Relaxed surfaces of Hf7TiO16 (P1)

Miller indices refer to the conventional cell with roughly a = 7.1 Å, b = 7.2 Å, c = 7.3 Å, alpha = 118.8°, beta = 119.1°, gamma = 90.6°. A slab's termination, or an adsorbate's site, needn't be the most stable one. Unless it was free, the lattice is the bulk crystal's, which may come from another functional.

A (010) slab (28 Hf, 64 O and 4 Ti atoms), relaxed in r2SCAN with the first 38 atoms held:
96
Lattice="7.2348 0 0 0.3536 12.3291 0 0 0 26.826" pbc="T T F"
O 7.012 4.236 11.323
O 3.571 10.401 11.323
O 5.104 0.763 11.652
O 1.664 6.928 11.652
Hf 6.943 2.135 12.074
Hf 3.502 8.299 12.074
Hf 3.434 1.983 12.154
Hf 7.229 8.147 12.154
O 3.016 4.195 12.3
Hf 5.084 5.024 12.333
O 6.811 10.359 12.3
Hf 1.643 11.188 12.333
Ti 1.373 5.029 12.352
Ti 5.167 11.193 12.352
O 5.22 3.007 12.919
O 6.742 6.148 12.893
O 1.78 9.172 12.919
O 3.301 12.313 12.893
O 0.245 0.503 13.138
O 4.039 6.668 13.138
O 0.754 3.416 13.413
O 4.549 9.58 13.413
O 1.654 5.844 14.138
O 5.448 12.009 14.138
O 3.113 2.127 14.234
O 6.908 8.291 14.234
O 5.111 4.913 14.576
O 1.671 11.078 14.576
Hf 6.924 6.156 14.995
Hf 3.484 12.321 14.995
Hf 3.449 6.122 15.136
Hf 7.244 12.287 15.136
O 6.561 2.044 15.229
Hf 4.778 2.964 15.207
O 3.121 8.209 15.229
Hf 1.337 9.128 15.207
Hf 1.293 2.882 15.318
Hf 5.087 9.046 15.318
O 0.903 8.455 7.95
O 6.806 0.116 8.324
O 3.445 6.304 8.338
O 5.419 3.955 8.352
O 2.11 10.776 8.419
O 1.608 2.869 8.534
O 5.325 9.102 8.465
Hf 7.491 10.135 8.875
O 3.357 0.257 9.005
Hf 3.561 4.214 9.131
O 6.877 6.243 9.097
Hf 1.33 0.857 9.215
Hf 5.053 7.191 9.233
Hf 7.243 4.069 9.257
Hf 1.586 7.176 9.272
Hf 3.859 10.313 9.282
Hf 5.238 0.765 9.523
O 1.772 5.063 9.887
O 6.779 2.078 10.007
O 3.261 8.324 9.964
O 5.657 11.127 10.026
O 4.064 2.604 10.27
O 0.645 8.869 10.374
O 4.549 5.469 10.492
O 1.109 11.722 10.546
O 1.669 1.779 11.24
O 5.43 7.946 11.215
O 2.979 4.048 15.916
O 5.266 7.061 15.915
O 6.701 10.272 15.857
O 1.498 0.902 15.993
O 0.195 4.519 16.11
O 3.921 10.69 16.137
O 0.788 7.39 16.348
O 4.275 1.145 16.378
O 5.133 3.638 17.225
O 3.146 6.233 17.173
O 1.582 9.875 17.171
O 7.13 12.312 17.337
O 1.403 2.865 17.557
O 5.161 9.001 17.585
Ti 0.977 1.025 17.964
Hf 6.97 4.169 18.044
Hf 3.397 10.195 18.041
Hf 6.774 10.19 17.958
Hf 3.181 4.123 18.098
O 6.474 6.198 18.229
Ti 4.572 6.92 18.177
Hf 4.933 1.125 18.27
Hf 1.215 7.176 18.273
O 2.396 12.067 18.591
O 5.135 11.414 18.724
O 6.696 2.039 18.845
O 1.445 5.138 18.818
O 3.114 8.218 18.789
O 3.63 2.367 19.02
O 7.464 8.727 19.083
O 4.238 5.508 19.228
